Relaxed structures from a DFT study of a Si vacancy near the interface of SiO2 on Si0.75Ge0.25(001) strained to Si

They can include metastable forms and reference structures, such as a clean host or a free molecule. Learned potentials proposed many of the starting structures, and made any amorphous part.

A periodic cell (Ge20H6O69Si112, charge -2), relaxed in r2SCAN:
207
Lattice="10.8886 0 0 0 10.8886 0 0.5327 0.1803 30.2467" pbc="T T T"
O 8.343 2.677 0.27
O 10.824 8.403 0.613
Si 9.287 8.981 0.588
Si 3.734 9.205 0.587
Si 4.31 4.244 0.707
Si 1.391 7.58 0.727
Si 1.298 1.178 0.766
Si 7.268 1.523 0.8
Si 7.511 7.312 0.772
Si 9.459 3.761 0.87
Si 2.678 5.604 1.911
Si 5.556 8.163 1.873
Si 8.419 10.744 2.047
Si 5.651 2.767 2.056
Si 8.406 5.516 2.06
Si 2.781 10.774 2.06
Si 0.097 2.59 2.184
Si 1.465 9.151 3.176
Si 4.196 1.344 3.284
Si 1.513 4.081 3.346
Si 4.252 6.744 3.294
Si 9.86 6.917 3.291
Si 6.896 9.484 3.343
Si 7.041 4.085 3.382
Si 9.689 1.192 3.498
Si 2.879 2.701 4.693
Ge 0.098 5.408 4.744
Ge 5.575 5.368 4.738
Si 2.93 8.132 4.685
Si 8.318 8.072 4.655
Ge 0.201 10.598 4.691
Ge 5.542 10.858 4.725
Si 8.363 2.674 4.758
Ge 1.511 1.264 6.065
Ge 6.957 1.343 6.142
Si 4.207 4.013 6.141
Ge 1.569 6.762 6.116
Ge 6.958 6.793 6.137
Si 9.62 9.4 6.128
Si 4.209 9.462 6.138
Si 9.692 4.002 6.166
Si 0.147 2.628 7.508
Si 5.576 2.696 7.525
Si 2.887 5.381 7.534
Si 8.321 5.372 7.502
Si 0.136 8.098 7.494
Si 5.565 8.138 7.531
Si 2.87 10.828 7.505
Si 8.325 10.817 7.508
Si 4.204 1.332 8.854
Si 9.654 1.309 8.893
Si 1.53 3.985 8.862
Si 6.968 4.032 8.883
Si 9.675 6.739 8.857
Si 4.213 6.781 8.903
Si 1.496 9.462 8.859
Si 6.95 9.477 8.88
Ge 11.025 5.341 10.241
Si 8.326 8.11 10.21
Ge 5.547 10.857 10.249
Si 2.904 2.687 10.26
Si 8.32 2.694 10.274
Ge 5.59 5.391 10.277
Si 2.857 8.153 10.264
Ge 11.015 10.806 10.277
Si 9.618 9.426 11.638
Ge 1.547 1.324 11.668
Ge 6.905 1.371 11.69
Si 4.232 4.027 11.684
Si 9.671 4.02 11.689
Ge 1.52 6.742 11.658
Ge 6.992 6.789 11.685
Si 4.178 9.525 11.668
Si 11.056 2.681 13.037
Si 10.951 8.06 13.005
Si 5.57 8.199 12.989
Si 8.242 10.782 12.977
Si 2.926 5.395 13.06
Si 8.352 5.393 13.088
Si 2.874 10.864 13.128
Si 5.55 2.744 13.153
Si 9.62 1.255 14.242
Si 1.429 9.396 14.313
Si 1.566 4.027 14.404
Si 4.276 6.856 14.368
Si 6.888 9.497 14.424
Si 6.986 4.104 14.496
Si 9.653 6.769 14.499
Si 4.193 1.389 14.557
Si 10.906 10.722 15.583
Si 8.384 2.62 15.691
Si 2.813 8.127 15.705
Ge 11.104 5.389 15.816
Ge 5.78 5.715 15.845
Si 8.274 8.189 15.807
Si 3.036 2.949 15.942
Ge 5.593 10.894 15.907
O 1.073 0.847 16.329
Si 10.079 3.599 16.971
Si 4.218 4.58 17.083
Si 1.822 6.548 17.134
Si 3.964 9.59 17.092
Si 9.421 9.732 17.086
Si 7.312 1.145 17.156
Si 0.812 1.994 17.441
O 2.324 2.602 17.447
Ge 6.937 7.171 17.516
O 3.037 5.578 17.667
O 8.38 10.884 17.662
H 3.034 10.515 17.801
H 9.645 3.962 18.334
O 5.033 3.962 18.358
O 10.008 8.954 18.415
O 6.834 2.008 18.465
O 1.113 7.188 18.461
Si 5.342 8.568 18.625
O 11.202 1.237 18.785
Si 6.34 3.405 19.117
O 7.561 4.482 19.183
O 9.596 6.421 19.233
Si 10.643 7.672 19.181
Si 8.008 6.042 19.408
O 5.921 9.878 19.465
O 4.769 7.552 19.796
Si 10.919 1.281 20.367
O 5.862 3.122 20.621
O 9.33 1.229 20.738
O 11.048 8.171 20.669
O 0.672 2.649 20.911
O 4.632 0.832 21.024
O 7.737 6.358 20.997
Si 5.628 10.451 20.956
O 0.697 10.819 20.983
O 3.257 3.034 21.216
Si 4.563 7.714 21.399
Si 4.706 2.39 21.469
O 1.581 5.019 21.648
Si 10.928 9.477 21.618
O 7.03 10.94 21.566
O 3.034 7.319 21.744
Si 1.788 3.4 21.799
O 4.92 9.251 21.793
Si 8.585 0.298 21.852
O 9.345 9.755 21.86
O 5.528 6.743 22.247
Si 7.02 6.16 22.446
Si 2.313 6.131 22.575
O 6.965 4.596 22.882
O 5.169 2.589 23.008
O 0.782 9.218 23.017
O 8.716 1.004 23.288
O 1.555 2.863 23.3
O 3.459 5.313 23.367
O 7.73 6.99 23.641
O 1.302 6.75 23.665
Si 6.169 3.555 23.849
H 1.964 3.29 24.062
Si 0.656 8.132 24.207
O 10.004 7.86 24.518
Si 8.071 1.265 24.746
O 7.17 2.607 24.677
O 5.316 4.426 24.91
Si 3.895 5.187 24.914
Si 8.584 7.296 24.992
O 7.17 10.859 25.163
O 1.387 8.681 25.514
O 2.715 4.281 25.553
O 4.014 6.646 25.577
O 9.306 1.548 25.737
O 8.78 5.922 25.827
O 7.918 8.442 25.927
O 5.4 8.884 25.95
H 2.815 10.665 26.134
Si 6.835 9.627 26.184
O 0.733 2.796 26.378
Si 4.516 7.724 26.687
Si 2.121 9.506 26.706
Si 10.138 2.339 26.879
Si 1.997 3.673 26.879
O 9.348 3.708 27.242
Si 8.986 5.292 27.318
O 3.222 8.465 27.329
O 3.077 2.717 27.593
O 5.271 4.214 27.69
O 6.835 10.268 27.663
O 1.592 4.906 27.816
O 5.382 6.894 27.775
O 1.034 10.019 27.78
O 10.327 1.275 28.073
O 5.286 1.516 28.084
O 7.573 5.426 28.076
O 10.177 6.121 28.06
Si 4.508 2.912 28.325
Si 5.995 5.508 28.383
Si 6.047 0.254 28.793
Si 10.937 10.836 28.795
Si 0.617 5.624 28.907
O 9.748 9.863 29.311
O 4.979 10.167 29.513
O 1.504 6.741 29.641
H 7.748 7.232 29.59
O 7.148 0.912 29.763
O 4.305 3.283 29.879
O 10.935 4.465 29.874
H 2.477 2.211 30.019
O 5.725 5.449 29.977
O 0.843 0.4 30.109

A periodic cell (Ge20H6O69Si112, charge -1, net moment 1 μB), relaxed in r2SCAN:
207
Lattice="10.8886 0 0 0 10.8886 0 0.5327 0.1803 30.2467" pbc="T T T"
O 8.392 2.633 0.218
H 2.062 2.868 0.406
Si 3.662 9.47 0.542
Si 4.471 4.057 0.701
Si 7.438 1.391 0.766
Si 1.416 1.604 0.789
Si 9.395 3.808 0.831
Si 7.092 7.174 0.888
Si 2.739 5.356 1.738
Si 5.277 8.198 1.879
Si 2.77 0.159 2.036
Si 8.221 5.483 2.004
Si 10.509 8.743 1.991
Si 5.807 2.654 2.069
Si 8.59 10.584 2.059
Si 10.832 2.643 2.228
Si 4.033 6.697 3.219
Si 6.823 9.487 3.24
Si 1.526 4.058 3.293
Si 9.629 6.901 3.259
Si 1.384 9.614 3.341
Si 4.237 1.433 3.365
Si 9.531 1.274 3.548
Si 6.961 4.119 3.464
Ge 0.121 5.462 4.647
Si 2.786 8.164 4.616
Si 2.844 2.761 4.738
Ge 5.461 5.476 4.724
Si 8.2 8.159 4.67
Ge 5.544 10.874 4.725
Si 8.277 2.758 4.839
Ge 0.097 10.882 4.884
Si 9.669 4.106 6.142
Ge 1.469 6.844 6.112
Ge 6.9 6.819 6.147
Si 4.137 9.485 6.076
Si 9.543 9.48 6.143
Ge 1.519 1.405 6.197
Ge 6.886 1.388 6.186
Si 4.152 4.096 6.159
Si 5.504 2.755 7.542
Si 10.998 2.76 7.55
Si 8.285 5.428 7.51
Si 2.82 5.464 7.528
Si 5.503 8.192 7.508
Si 10.939 8.161 7.506
Si 2.843 10.846 7.519
Si 8.259 10.878 7.544
Si 4.154 1.375 8.869
Si 9.613 1.381 8.892
Si 1.486 4.086 8.9
Si 6.925 4.076 8.882
Si 4.165 6.837 8.897
Si 9.612 6.797 8.879
Si 1.446 9.503 8.863
Si 6.877 9.53 8.886
Si 8.256 8.163 10.217
Si 2.851 2.739 10.265
Si 8.272 2.743 10.282
Ge 5.543 5.437 10.269
Ge 10.972 5.416 10.273
Si 2.811 8.198 10.269
Ge 5.498 10.912 10.268
Ge 10.972 10.865 10.271
Si 9.57 9.477 11.631
Ge 1.501 1.37 11.672
Ge 6.87 1.413 11.701
Si 4.196 4.066 11.683
Si 9.625 4.064 11.696
Ge 1.485 6.795 11.678
Ge 6.941 6.826 11.69
Si 4.131 9.568 11.674
Si 11.007 2.716 13.041
Si 10.907 8.11 13.005
Si 5.523 8.236 12.989
Si 8.205 10.823 12.987
Si 2.886 5.429 13.061
Si 8.303 5.428 13.091
Si 2.828 10.905 13.129
Si 5.513 2.781 13.156
Si 9.584 1.287 14.259
Si 1.388 9.437 14.316
Si 1.526 4.053 14.397
Si 4.24 6.886 14.367
Si 6.852 9.524 14.423
Si 6.952 4.131 14.503
Si 9.618 6.797 14.493
Si 4.159 1.416 14.553
Si 10.87 10.75 15.6
Si 8.347 2.648 15.709
Si 2.776 8.158 15.695
Ge 11.062 5.404 15.811
Ge 5.745 5.741 15.837
Si 8.24 8.212 15.802
Si 3.001 2.975 15.928
Ge 5.553 10.916 15.903
O 1.044 0.865 16.346
Si 10.054 3.609 16.988
Si 4.182 4.602 17.068
Si 1.788 6.57 17.109
Si 3.932 9.607 17.092
Si 9.384 9.747 17.095
Si 7.27 1.158 17.159
O 2.304 2.632 17.436
Si 0.8 2.01 17.465
Ge 6.913 7.173 17.502
O 3.001 5.602 17.644
O 8.342 10.9 17.66
H 3.008 10.528 17.811
O 4.986 3.971 18.338
H 9.624 3.982 18.348
O 1.078 7.21 18.429
O 9.963 8.96 18.421
O 6.771 2.002 18.468
Si 5.316 8.558 18.606
O 0.356 1.255 18.826
Si 6.281 3.405 19.11
O 7.511 4.471 19.157
O 9.566 6.404 19.179
Si 10.605 7.661 19.16
Si 7.983 6.022 19.385
O 5.915 9.847 19.458
O 4.731 7.527 19.754
Si 10.915 1.227 20.4
O 5.791 3.132 20.611
O 9.311 1.146 20.693
O 11.018 8.111 20.658
O 4.629 0.791 21.012
O 0.637 2.569 21.033
O 7.748 6.321 20.981
Si 5.613 10.404 20.954
O 0.675 10.747 20.999
O 3.226 2.949 21.326
Si 4.546 7.658 21.363
Si 4.7 2.338 21.492
Si 10.896 9.403 21.621
O 7.011 10.886 21.582
O 1.559 4.943 21.748
O 3.034 7.223 21.725
Si 8.574 0.233 21.825
O 4.896 9.194 21.772
O 9.312 9.679 21.848
Si 1.76 3.323 21.909
O 5.517 6.673 22.184
Si 7.011 6.118 22.419
Si 2.364 6.05 22.616
O 6.982 4.561 22.887
O 5.253 2.492 23.006
O 0.729 9.113 23.025
O 8.765 0.96 23.243
O 1.532 2.808 23.42
O 3.52 5.207 23.375
O 7.679 6.997 23.608
Si 6.232 3.478 23.848
O 1.463 6.716 23.769
H 1.937 3.26 24.168
Si 0.659 8.037 24.228
O 10.048 7.565 24.483
Si 8.188 1.226 24.721
O 7.266 2.555 24.671
O 5.348 4.29 24.93
Si 3.972 5.124 24.921
Si 8.576 7.163 24.951
O 7.336 10.809 25.201
H 3.226 10.268 25.263
O 4.191 6.602 25.51
O 1.257 8.703 25.561
O 9.47 1.512 25.656
O 2.758 4.347 25.658
O 8.588 5.726 25.714
O 8.082 8.362 25.938
O 5.588 8.806 25.891
Si 7 9.554 26.18
Si 2.42 9.585 26.28
O 0.763 2.918 26.519
Si 4.649 7.692 26.615
Si 10.197 2.275 26.879
Si 2.067 3.748 26.998
O 3.347 8.52 27.117
Si 8.909 5.138 27.2
O 1.778 10.721 27.234
O 9.242 3.544 27.252
O 3.136 2.742 27.665
O 5.312 4.205 27.657
O 10.173 5.99 27.748
O 6.933 10.157 27.686
O 5.41 6.879 27.8
O 5.431 1.476 27.897
O 10.452 1.109 27.993
O 1.705 4.972 27.991
O 7.61 5.413 28.109
Si 4.637 2.846 28.26
Si 6.024 5.481 28.38
Si 0.819 0.184 28.499
Si 6.147 0.254 28.718
Si 11.382 5.703 28.798
O 11.329 9.632 29.145
O 0.998 7.087 29.441
O 5.013 10.29 29.505
O 1.574 1.048 29.617
O 7.236 0.894 29.716
H 7.883 7.521 29.68
O 4.616 3.04 29.854
O 10.81 4.634 29.86
O 5.785 5.361 29.978
Si 1.212 8.553 30.134
O 2.832 8.891 30.207

A periodic cell (Ge20H6O69Si112), relaxed in r2SCAN:
207
Lattice="10.8886 0 0 0 10.8886 0 0.5327 0.1803 30.2467" pbc="T T T"
O 8.393 2.617 0.2
H 2.132 2.822 0.401
Si 3.655 9.464 0.525
Si 6.539 6.583 0.693
Si 7.464 1.369 0.77
Si 1.425 1.587 0.771
Si 9.38 3.802 0.818
Si 4.498 4.081 0.849
Si 2.737 5.413 1.734
Si 5.232 8.134 1.86
Si 2.758 0.137 2.031
Si 8.137 5.426 1.999
Si 10.507 8.749 1.979
Si 5.846 2.617 2.113
Si 8.605 10.581 2.069
Si 10.839 2.643 2.198
Si 9.561 6.913 3.213
Si 6.835 9.439 3.203
Si 1.523 4.055 3.268
Si 4.007 6.704 3.273
Si 1.371 9.606 3.348
Si 4.215 1.415 3.357
Si 9.55 1.274 3.546
Si 6.956 4.085 3.526
Ge 10.966 5.451 4.595
Si 2.746 8.156 4.644
Si 2.832 2.758 4.731
Ge 5.446 5.463 4.749
Si 8.183 8.147 4.679
Ge 5.523 10.826 4.683
Si 8.282 2.72 4.864
Ge 0.094 10.874 4.892
Si 9.663 4.096 6.137
Ge 1.416 6.821 6.1
Si 4.12 9.47 6.077
Si 9.532 9.472 6.144
Ge 6.868 1.338 6.167
Ge 1.512 1.402 6.196
Si 4.132 4.079 6.167
Ge 6.887 6.809 6.156
Si 5.493 2.724 7.528
Si 2.787 5.449 7.52
Si 8.276 5.415 7.508
Si 10.917 8.148 7.509
Si 5.487 8.182 7.511
Si 2.836 10.844 7.518
Si 8.242 10.858 7.547
Si 10.992 2.755 7.55
Si 4.145 1.363 8.874
Si 9.598 1.373 8.885
Si 1.473 4.075 8.908
Si 6.912 4.054 8.869
Si 4.141 6.823 8.888
Si 9.596 6.785 8.884
Si 1.435 9.493 8.854
Si 6.862 9.515 8.893
Si 8.241 8.149 10.222
Si 2.842 2.729 10.268
Si 8.26 2.733 10.278
Ge 5.526 5.421 10.254
Ge 10.959 5.407 10.276
Si 2.798 8.19 10.264
Ge 5.487 10.901 10.273
Ge 10.96 10.856 10.262
Si 9.559 9.469 11.627
Ge 1.488 1.359 11.669
Ge 6.861 1.405 11.7
Si 4.186 4.057 11.682
Si 9.611 4.054 11.696
Ge 1.474 6.789 11.676
Ge 6.923 6.81 11.685
Si 4.118 9.556 11.673
Si 10.996 2.707 13.039
Si 10.896 8.105 13.002
Si 5.512 8.224 12.987
Si 8.196 10.816 12.984
Si 2.878 5.424 13.057
Si 8.29 5.419 13.089
Si 2.816 10.896 13.126
Si 5.505 2.775 13.154
Si 9.573 1.28 14.258
Si 1.378 9.429 14.315
Si 1.518 4.048 14.391
Si 4.232 6.877 14.367
Si 6.843 9.516 14.418
Si 4.151 1.409 14.546
Si 6.942 4.125 14.505
Si 9.606 6.791 14.488
Si 10.863 10.747 15.599
Si 8.339 2.643 15.709
Si 2.77 8.153 15.692
Ge 11.055 5.399 15.805
Ge 5.739 5.738 15.84
Si 8.234 8.21 15.799
Si 3 2.974 15.918
Ge 5.546 10.911 15.899
O 1.039 0.868 16.331
Si 10.049 3.606 16.983
Si 4.177 4.597 17.07
Si 1.781 6.565 17.105
Si 3.922 9.605 17.088
Si 9.378 9.746 17.096
Si 7.261 1.155 17.16
O 2.303 2.631 17.424
Si 0.8 2.01 17.455
Ge 6.906 7.176 17.5
O 2.992 5.596 17.639
O 8.333 10.897 17.657
H 2.995 10.529 17.799
O 4.977 3.966 18.342
H 9.621 3.981 18.343
O 1.073 7.209 18.422
O 9.957 8.96 18.42
O 6.762 2 18.468
Si 5.306 8.561 18.605
O 0.367 1.258 18.818
Si 6.277 3.406 19.111
O 7.508 4.472 19.146
O 9.563 6.403 19.174
Si 10.602 7.661 19.157
Si 7.982 6.022 19.377
O 5.907 9.851 19.454
O 4.721 7.531 19.755
Si 10.931 1.225 20.392
O 5.802 3.142 20.619
O 9.326 1.14 20.679
O 11.018 8.111 20.654
O 4.649 0.798 21.03
O 0.653 2.564 21.036
O 7.747 6.321 20.974
Si 5.622 10.404 20.955
O 0.695 10.746 20.986
O 3.243 2.951 21.353
Si 4.545 7.665 21.364
Si 4.719 2.345 21.506
Si 10.918 9.406 21.614
O 7.03 10.869 21.575
O 3.036 7.224 21.74
Si 8.59 0.235 21.815
O 1.576 4.936 21.775
O 4.899 9.198 21.775
Si 1.77 3.314 21.921
O 9.34 9.689 21.872
O 5.518 6.68 22.185
Si 7.014 6.134 22.413
Si 2.376 6.05 22.633
O 6.988 4.587 22.911
O 5.278 2.503 23.021
O 0.771 9.113 23.01
O 8.77 0.992 23.222
O 1.534 2.796 23.434
O 3.541 5.227 23.406
O 7.686 7.03 23.591
O 1.47 6.711 23.788
Si 6.25 3.492 23.862
H 1.947 3.248 24.176
Si 0.68 8.05 24.218
O 10.058 7.611 24.475
Si 8.218 1.253 24.704
O 7.293 2.58 24.69
Si 3.998 5.133 24.944
Si 8.588 7.197 24.925
O 5.364 4.283 24.968
O 7.373 10.834 25.198
H 3.244 10.292 25.257
O 9.513 1.534 25.629
O 4.24 6.598 25.566
O 1.281 8.712 25.555
O 2.786 4.366 25.696
O 8.61 5.75 25.682
O 8.085 8.374 25.94
O 5.6 8.841 25.876
Si 7.018 9.582 26.165
Si 2.433 9.605 26.266
O 0.809 2.915 26.556
Si 4.671 7.738 26.62
Si 10.226 2.285 26.863
Si 2.098 3.766 27.03
Si 8.967 5.16 27.148
O 3.366 8.552 27.122
O 9.277 3.567 27.224
O 1.78 10.737 27.22
O 3.19 2.796 27.724
O 5.347 4.308 27.745
O 10.224 6.013 27.701
O 6.924 10.188 27.673
O 5.46 6.97 27.845
O 10.444 1.117 27.984
O 5.474 1.553 27.97
O 1.729 4.977 28.037
O 7.679 5.452 28.089
Si 4.683 2.922 28.31
Si 6.113 5.581 28.361
Si 0.814 0.192 28.477
Si 6.154 0.267 28.727
Si 11.388 5.72 28.796
O 11.318 9.643 29.129
O 0.992 7.099 29.453
O 5.008 10.303 29.499
O 1.577 1.052 29.594
O 7.25 0.853 29.747
H 7.735 7.394 29.77
O 4.7 3.198 29.893
O 10.763 4.674 29.854
O 6.021 5.546 30.075
Si 1.202 8.573 30.118
O 2.822 8.899 30.189

A periodic cell (Ge20H6O69Si112, charge +2), relaxed in HSE06:
207
Lattice="10.8886 0 0 0 10.8886 0 0.5327 0.1803 30.2467" pbc="T T T"
O 0.509 10.542 0.085
O 8.371 2.924 0.383
Si 1.809 7.29 0.373
Si 1.423 1.046 0.649
Si 4.342 4.209 0.602
Si 4.223 9.253 0.611
Si 7.293 1.727 0.735
Si 9.056 9.122 0.786
Si 9.563 3.869 1.01
Si 7.778 7.167 1.21
Si 0.435 9.013 1.283
Si 2.739 5.529 1.8
Si 3.056 10.893 1.946
Si 5.701 2.913 2.016
Si 5.717 8.058 1.996
Si 8.239 0.036 2.071
Si 0.188 2.483 2.061
Si 8.781 5.488 2.62
Si 1.466 4.079 3.223
Si 4.265 1.513 3.286
Si 4.175 6.765 3.25
Si 1.527 9.669 3.267
Si 6.807 9.605 3.373
Si 9.63 1.299 3.463
Si 7.034 4.165 3.498
Ge 10.667 5.372 4.428
Si 2.781 8.146 4.571
Si 2.83 2.798 4.679
Ge 5.422 0.045 4.799
Si 8.261 2.674 4.798
Ge 5.463 5.429 4.752
Ge 0.112 10.842 4.789
Si 8.043 8.401 4.935
Ge 1.285 6.805 5.904
Ge 1.476 1.424 6.117
Si 9.577 4.053 6.126
Si 4.04 9.49 6.087
Ge 6.867 1.371 6.192
Si 4.115 4.08 6.155
Ge 6.841 6.818 6.169
Si 9.614 9.521 6.196
Si 2.691 5.456 7.416
Si 10.954 2.747 7.516
Si 5.482 2.76 7.54
Si 8.244 5.416 7.511
Si 10.94 8.125 7.497
Si 5.421 8.228 7.526
Si 2.777 10.884 7.506
Si 8.218 10.885 7.568
Si 4.06 6.816 8.833
Si 1.418 9.502 8.844
Si 4.128 1.372 8.85
Si 9.583 1.387 8.892
Si 1.442 4.074 8.859
Si 6.881 4.079 8.885
Si 9.585 6.783 8.86
Si 6.847 9.515 8.888
Si 2.818 2.74 10.238
Ge 5.464 5.439 10.234
Si 8.227 8.143 10.207
Si 8.232 2.746 10.279
Ge 10.941 5.401 10.255
Si 2.774 8.201 10.25
Ge 5.463 10.911 10.266
Ge 10.931 10.852 10.26
Ge 1.472 1.362 11.646
Si 9.531 9.467 11.621
Ge 6.834 1.414 11.697
Si 4.149 4.061 11.669
Si 9.592 4.06 11.687
Ge 1.449 6.789 11.662
Ge 6.886 6.818 11.663
Si 4.099 9.554 11.661
Si 10.977 2.71 13.021
Si 10.875 8.109 12.996
Si 5.487 8.228 12.981
Si 8.166 10.811 12.972
Si 5.47 2.784 13.146
Si 2.854 5.429 13.052
Si 8.257 5.423 13.067
Si 2.796 10.899 13.112
Si 9.554 1.278 14.227
Si 1.371 9.427 14.309
Si 1.497 4.046 14.378
Si 4.211 6.877 14.364
Si 6.817 9.515 14.411
Si 4.121 1.409 14.54
Si 6.913 4.132 14.488
Si 9.574 6.796 14.469
Si 10.838 10.746 15.574
Si 8.319 2.644 15.667
Si 2.767 8.16 15.7
Ge 11.031 5.405 15.775
Ge 5.717 5.739 15.841
Si 8.2 8.203 15.787
Si 2.961 2.966 15.924
Ge 5.521 10.908 15.887
O 0.997 0.878 16.304
Si 10.017 3.614 16.945
Si 7.244 1.164 17.127
Si 4.149 4.588 17.074
Si 1.756 6.567 17.096
Si 3.923 9.606 17.114
Si 9.351 9.744 17.069
Si 0.747 2.005 17.442
O 2.252 2.623 17.413
Ge 6.89 7.172 17.512
O 2.962 5.592 17.615
O 8.312 10.903 17.606
H 2.978 10.541 17.781
O 4.961 3.971 18.337
H 9.561 4.011 18.286
O 6.746 2.019 18.417
O 1.038 7.21 18.399
O 9.929 8.949 18.376
Si 5.321 8.581 18.65
O 11.15 1.243 18.778
Si 6.262 3.403 19.102
O 7.49 4.47 19.132
Si 10.578 7.673 19.147
O 9.544 6.415 19.183
Si 7.974 6.007 19.396
O 5.946 9.854 19.492
O 4.755 7.545 19.794
Si 10.913 1.252 20.374
O 5.803 3.114 20.604
O 10.998 8.158 20.627
O 9.333 1.208 20.773
O 0.689 2.607 20.908
O 4.657 0.777 21.039
O 7.742 6.277 20.992
Si 5.665 10.411 20.996
O 0.69 10.78 20.964
O 3.258 2.943 21.344
Si 4.586 7.674 21.406
Si 4.723 2.324 21.503
Si 10.918 9.444 21.601
O 7.052 10.921 21.628
O 1.613 4.968 21.651
Si 1.773 3.348 21.831
O 3.066 7.266 21.764
O 4.97 9.195 21.821
Si 8.609 0.28 21.896
O 9.351 9.734 21.896
O 5.543 6.675 22.229
Si 7.028 6.089 22.438
Si 2.352 6.067 22.573
O 6.977 4.545 22.934
O 5.278 2.474 23.02
O 0.774 9.134 22.993
O 8.803 0.985 23.339
O 1.449 2.858 23.336
O 3.478 5.228 23.382
O 7.742 6.935 23.625
O 1.366 6.685 23.687
Si 6.219 3.466 23.88
H 1.873 3.297 24.074
Si 0.674 8.052 24.175
O 10.049 7.711 24.542
O 7.254 2.565 24.745
Si 8.145 1.215 24.784
O 5.296 4.271 24.946
Si 3.931 5.12 24.911
Si 8.608 7.185 24.962
O 7.246 10.793 25.146
O 4.153 6.588 25.54
O 1.378 8.645 25.493
O 2.702 4.335 25.644
O 8.738 5.777 25.787
O 9.329 1.397 25.9
O 7.98 8.339 25.93
O 5.484 8.886 26.012
Si 6.952 9.569 26.16
H 2.775 10.643 26.202
O 0.792 2.656 26.441
Si 4.604 7.676 26.641
Si 2.154 9.402 26.67
Si 2.051 3.563 26.893
Si 10.212 2.207 26.972
O 9.425 3.588 27.343
Si 9.019 5.172 27.258
O 3.28 8.382 27.263
O 3.191 2.617 27.528
O 7.053 10.262 27.64
O 5.371 4.162 27.703
O 5.464 6.855 27.756
O 10.257 6.032 27.894
O 1.082 9.808 27.854
O 1.61 4.626 28.022
O 5.404 1.481 28.056
O 7.673 5.39 28.132
O 10.528 1.165 28.25
Si 4.595 2.858 28.271
Si 6.08 5.48 28.34
Si 6.337 0.336 28.711
Si 0.62 5.604 28.82
Si 11.003 10.616 28.829
O 1.524 6.848 29.348
O 9.781 9.734 29.42
O 7.418 1.154 29.597
H 2.244 1.854 29.599
O 5.43 10.273 29.654
O 4.307 3.205 29.847
O 5.759 5.431 29.94
O 10.888 4.842 30.093
H 8.237 6.668 30.14
O 3.685 8.343 30.239
